Relaxed structures: Fm-3m Pt(100) on Pnma SrHfO3(010)

4 cells of Pt(100) on 1 of SrHfO3(010), with [01-1] along [001]; the film is strained by +3.8% and +3.5% in the plane and −6.3% along its normal. The learned potential PET-MAD placed the film on the substrate, for up to three pairs of terminations. DFT then relaxed up to 6 Å on each side of the interface, with the rest of the substrate held and the rest of the film rigid, and the same atoms of each slab alone.

The interface (Hf10O30Pt24Sr10), relaxed in r2SCAN+rVV10:
74
Lattice="5.7614 0 0 0 5.779 0 0 0 43.2" pbc="T T F"
O 3.241 2.734 6.733
O 5.402 5.622 6.732
Sr 2.999 0.218 6.872
Sr 5.648 3.11 6.876
O 1.177 1.712 8.494
O 1.706 4.602 8.495
Hf 0.015 0.022 8.728
Hf 2.866 2.91 8.728
O 4.068 1.192 9.016
O 4.577 4.08 9.016
O 0.386 0.096 10.811
Sr 5.743 2.741 10.828
O 2.497 2.986 10.811
Sr 2.902 5.629 10.827
O 4.139 1.263 12.551
O 4.503 4.152 12.551
Hf 0 0 12.843
Hf 2.881 2.889 12.843
O 1.258 1.627 13.134
O 1.622 4.516 13.134
Sr 2.851 0.141 14.879
O 3.273 2.81 14.879
Sr 0.03 3.031 14.879
O 5.369 5.7 14.879
O 1.258 1.627 16.624
O 1.622 4.516 16.624
Hf 0 0 16.916
Hf 2.881 2.889 16.916
O 4.139 1.263 17.207
O 4.503 4.152 17.207
O 0.393 0.079 18.952
Sr 5.731 2.748 18.952
O 2.488 2.969 18.952
Sr 2.91 5.638 18.952
O 4.133 1.256 20.708
O 4.51 4.146 20.708
Hf 2.87 2.882 20.984
Hf 0.011 5.771 20.984
O 1.246 1.641 21.253
O 1.636 4.53 21.253
Sr 2.897 0.078 23.02
O 3.26 2.855 23.027
Sr 5.747 2.967 23.021
O 5.384 5.745 23.028
O 1.412 1.486 24.545
O 1.471 4.375 24.545
Hf 0.084 0.017 25.017
Hf 2.799 2.907 25.016
O 4.298 1.434 25.126
O 4.347 4.323 25.126
Pt 4.312 1.445 27.201
Pt 4.321 4.335 27.201
Pt 1.438 1.447 27.361
Pt 1.438 4.338 27.361
Pt 2.907 0.002 29.174
Pt 5.712 0.004 29.187
Pt 2.93 2.894 29.186
Pt 5.735 2.892 29.174
Pt 1.441 1.448 31.016
Pt 4.32 1.448 31.027
Pt 1.44 4.338 31.016
Pt 4.322 4.338 31.027
Pt 0 0.003 32.841
Pt 2.88 0.003 32.841
Pt 0 2.893 32.841
Pt 2.88 2.893 32.841
Pt 1.443 1.448 34.683
Pt 4.323 1.448 34.683
Pt 1.443 4.337 34.683
Pt 4.323 4.337 34.683
Pt 0.004 0.005 36.477
Pt 2.885 0.005 36.477
Pt 0.004 2.894 36.477
Pt 2.885 2.894 36.477

The strained slab of Fm-3m Pt(100) alone (Pt24), relaxed in r2SCAN+rVV10:
24
Lattice="5.7614 0 0 0 5.779 0 0 0 22.4" pbc="T T F"
Pt 1.444 1.443 6.658
Pt 4.321 1.443 6.658
Pt 1.443 4.333 6.658
Pt 4.322 4.333 6.658
Pt 0.001 2.888 8.46
Pt 2.882 2.888 8.461
Pt 0.001 5.777 8.46
Pt 2.882 5.777 8.462
Pt 1.44 1.443 10.289
Pt 4.321 1.443 10.289
Pt 1.44 4.332 10.289
Pt 4.321 4.332 10.289
Pt 0 2.887 12.122
Pt 2.88 2.887 12.122
Pt 0 5.777 12.122
Pt 2.88 5.777 12.122
Pt 1.443 1.442 13.964
Pt 4.324 1.442 13.964
Pt 1.443 4.332 13.964
Pt 4.324 4.332 13.964
Pt 0.004 0 15.758
Pt 2.885 0 15.758
Pt 0.004 2.889 15.758
Pt 2.885 2.889 15.758

The interface (Hf10O30Pt24Sr10), relaxed in r2SCAN+rVV10:
74
Lattice="5.7614 0 0 0 5.779 0 0 0 43.2" pbc="T T F"
O 4.234 1.351 6.562
O 4.414 4.239 6.555
Hf 5.706 0.008 6.811
Hf 2.937 2.899 6.811
O 1.383 1.493 6.992
O 1.503 4.384 6.993
Sr 2.836 0.076 8.624
Sr 0.044 2.965 8.621
O 5.396 5.722 8.749
O 3.25 2.837 8.75
O 1.238 1.646 10.491
O 1.643 4.537 10.494
Hf 2.87 2.878 10.796
Hf 0.008 5.767 10.797
O 4.139 1.263 11.074
O 4.503 4.152 11.074
O 0.393 0.079 12.819
Sr 5.731 2.748 12.819
O 2.488 2.969 12.819
Sr 2.91 5.638 12.819
O 4.139 1.263 14.565
O 4.503 4.152 14.565
Hf 0 0 14.856
Hf 2.881 2.889 14.856
O 1.258 1.627 15.147
O 1.622 4.516 15.147
Sr 2.851 0.141 16.893
O 3.273 2.81 16.893
Sr 0.03 3.031 16.893
O 5.369 5.7 16.893
O 1.258 1.627 18.638
O 1.622 4.516 18.638
Hf 0 0 18.929
Hf 2.881 2.889 18.929
O 4.139 1.263 19.221
O 4.503 4.152 19.221
O 0.377 0.082 20.963
Sr 5.737 2.753 20.958
O 2.503 2.972 20.963
Sr 2.904 5.643 20.958
O 4.133 1.27 22.745
O 4.509 4.159 22.745
Hf 0.015 0.022 23.016
Hf 2.865 2.912 23.016
O 1.228 1.67 23.206
O 1.652 4.559 23.207
Sr 2.933 0.183 24.856
Sr 5.709 3.073 24.856
O 3.149 2.782 25.054
O 5.49 5.671 25.053
Pt 2.869 2.734 27.201
Pt 0.005 5.624 27.201
Pt 5.758 2.626 27.622
Pt 2.873 5.515 27.622
Pt 1.441 1.19 29.291
Pt 4.302 1.198 29.306
Pt 1.429 4.079 29.291
Pt 4.329 4.088 29.305
Pt 5.76 2.631 31.127
Pt 2.87 5.521 31.127
Pt 2.872 2.64 31.161
Pt 5.758 5.529 31.161
Pt 1.434 1.193 32.973
Pt 4.315 1.193 32.973
Pt 1.434 4.083 32.973
Pt 4.315 4.083 32.973
Pt 2.877 2.638 34.816
Pt 5.758 2.638 34.816
Pt 2.877 5.527 34.816
Pt 5.758 5.527 34.816
Pt 1.439 1.195 36.61
Pt 4.32 1.195 36.61
Pt 1.439 4.084 36.61
Pt 4.32 4.084 36.61
